Relaxed crystal structures

HfMnCo2 (Fm-3m), relaxed in r2SCAN:
{"group": "Fm-3m", "cell": {"a": 6.035}, "sites": [["Hf", "4a", 0, 0, 0], ["Mn", "4b", 0.5, 0.5, 0.5], ["Co", "8c", 0.25, 0.25, 0.25]]}

HfMnFe2Co4 (P4/mmm), relaxed in r2SCAN:
{"group": "P4/mmm", "cell": {"a": 4.112, "c": 5.959}, "sites": [["Hf", "1a", 0, 0, 0], ["Mn", "1c", 0.5, 0.5, 0], ["Fe", "1b", 0, 0, 0.5], ["Fe", "1d", 0.5, 0.5, 0.5], ["Co", "4i", 0, 0.5, 0.2703]]}

HfMn3Co4 (P4/mmm), relaxed in r2SCAN:
{"group": "P4/mmm", "cell": {"a": 4.139, "c": 5.878}, "sites": [["Hf", "1a", 0, 0, 0], ["Mn", "1c", 0.5, 0.5, 0], ["Mn", "1b", 0, 0, 0.5], ["Mn", "1d", 0.5, 0.5, 0.5], ["Co", "4i", 0, 0.5, 0.2611]]}

HfMn2Co4Si (P4/mmm), relaxed in r2SCAN:
{"group": "P4/mmm", "cell": {"a": 4.087, "c": 5.876}, "sites": [["Hf", "1a", 0, 0, 0], ["Mn", "1c", 0.5, 0.5, 0], ["Mn", "1b", 0, 0, 0.5], ["Si", "1d", 0.5, 0.5, 0.5], ["Co", "4i", 0, 0.5, 0.267]]}

ScHfMn2Co4 (P4/mmm), relaxed in r2SCAN:
{"group": "P4/mmm", "cell": {"a": 4.242, "c": 6}, "sites": [["Hf", "1a", 0, 0, 0], ["Mn", "1c", 0.5, 0.5, 0], ["Mn", "1b", 0, 0, 0.5], ["Sc", "1d", 0.5, 0.5, 0.5], ["Co", "4i", 0, 0.5, 0.2486]]}

HfMnFe2Co4 (I4/mmm), relaxed in r2SCAN:
{"group": "I4/mmm", "cell": {"a": 4.128, "c": 11.844}, "sites": [["Hf", "2a", 0, 0, 0], ["Mn", "2b", 0, 0, 0.5], ["Fe", "4e", 0, 0, 0.2539], ["Co", "8g", 0, 0.5, 0.1351]]}

HfMn2FeCo4 (P4/mmm), relaxed in r2SCAN:
{"group": "P4/mmm", "cell": {"a": 4.129, "c": 5.914}, "sites": [["Hf", "1a", 0, 0, 0], ["Mn", "1c", 0.5, 0.5, 0], ["Mn", "1b", 0, 0, 0.5], ["Fe", "1d", 0.5, 0.5, 0.5], ["Co", "4i", 0, 0.5, 0.2656]]}
